Relaxed surfaces of CuAl3Si2O10 (Pca21)

Miller indices refer to the conventional cell with roughly a = 15.1 Å, b = 5.8 Å, c = 7.7 Å. A slab's termination, or an adsorbate's site, needn't be the most stable one. Unless it was free, the lattice is the bulk crystal's, which may come from another functional.

A (001) slab (24 Al, 8 Cu, 80 O and 16 Si atoms), relaxed in r2SCAN with the first 40 atoms held:
128
Lattice="11.683 0 0 0 15.0445 0 0 0 22.2262" pbc="T T F"
O 1.527 2.865 5.908
O 4.283 2.939 5.91
O 7.369 2.865 5.906
O 10.124 2.94 5.909
O 4.314 10.386 5.908
O 10.155 10.388 5.907
O 1.559 10.461 5.911
O 7.399 10.464 5.909
Al 5.838 2.969 6.699
Al 11.679 2.97 6.699
Si 2.891 3.065 6.71
Si 8.732 3.065 6.71
Al 0.003 10.493 6.699
Al 5.844 10.493 6.7
Si 2.951 10.587 6.712
Si 8.791 10.586 6.709
O 2.945 4.722 7.159
O 8.786 4.721 7.159
O 2.897 12.246 7.157
O 8.738 12.243 7.16
O 5.782 4.717 7.281
O 11.623 4.718 7.281
O 0.058 12.239 7.281
O 5.899 12.241 7.28
O 5.782 1.728 7.937
O 11.624 1.726 7.935
Cu 1.457 5.704 7.875
Cu 7.299 5.703 7.876
O 0.058 9.247 7.934
O 5.901 9.255 7.941
Cu 4.383 13.228 7.875
Cu 10.224 13.226 7.876
O 2.93 2.168 8.047
O 8.769 2.166 8.045
Al 4.343 5.576 8.049
Al 10.184 5.576 8.049
O 8.751 9.687 8.044
Al 1.497 13.099 8.048
Al 7.339 13.098 8.049
O 2.912 9.696 8.053
O 2.952 6.774 8.317
O 8.793 6.772 8.318
O 2.889 14.295 8.317
O 8.73 14.294 8.318
O 5.816 6.699 8.534
O 11.658 6.696 8.538
O 0.024 14.219 8.537
O 5.866 14.22 8.536
Si 0.015 0.724 9.132
Si 5.857 0.725 9.132
Al 2.915 0.845 9.091
Al 8.756 0.845 9.091
Si 5.825 8.247 9.133
Si 11.666 8.246 9.132
Al 2.926 8.368 9.091
Al 8.767 8.367 9.091
O 4.286 4.714 9.76
O 10.127 4.714 9.76
O 1.555 12.236 9.759
O 7.396 12.237 9.76
O 1.534 4.612 9.862
O 7.375 4.613 9.863
O 4.306 12.136 9.862
O 10.148 12.136 9.862
O 1.388 0.821 9.98
O 7.23 0.821 9.981
O 4.452 8.342 9.981
O 10.293 8.344 9.98
O 4.47 0.896 10.062
O 10.311 0.896 10.061
O 1.37 8.418 10.061
O 7.212 8.417 10.062
Si 2.906 4.538 10.711
Si 8.747 4.539 10.711
Al 0.008 4.638 10.74
Al 5.849 4.638 10.741
Si 2.935 12.061 10.71
Si 8.776 12.062 10.711
Al 5.832 12.161 10.74
Al 11.674 12.161 10.74
O 3.002 2.983 11.317
O 8.843 2.984 11.317
O 2.839 10.505 11.315
O 8.68 10.506 11.316
O 5.78 3.013 11.477
O 11.622 3.013 11.476
O 0.06 10.536 11.476
O 5.902 10.535 11.475
Al 4.417 1.784 11.702
Al 10.258 1.785 11.701
Al 1.424 9.307 11.701
Al 7.266 9.308 11.701
O 5.823 5.94 11.826
O 11.665 5.94 11.825
O 0.017 13.463 11.825
O 5.859 13.461 11.826
Cu 1.469 1.954 11.935
Cu 7.31 1.955 11.936
O 2.945 5.577 11.891
O 8.786 5.579 11.891
Cu 4.371 9.477 11.935
Cu 10.213 9.478 11.935
O 2.896 13.099 11.891
O 8.738 13.101 11.892
O 2.964 0.938 12.474
O 8.806 0.939 12.475
O 2.876 8.461 12.474
O 8.717 8.462 12.475
O 5.832 0.948 12.596
O 11.673 0.949 12.596
O 0.008 8.471 12.596
O 5.85 8.471 12.596
Si 5.807 6.854 13.144
Si 11.648 6.854 13.144
Si 0.034 14.376 13.143
Si 5.875 14.376 13.145
Al 2.938 6.773 13.155
Al 8.78 6.774 13.155
Al 2.902 14.294 13.155
Al 8.743 14.296 13.156
O 1.371 6.756 13.923
O 7.213 6.757 13.923
O 4.469 14.278 13.923
O 10.311 14.279 13.923
O 4.457 6.689 13.977
O 10.299 6.688 13.977
O 1.383 14.21 13.977
O 7.225 14.211 13.978
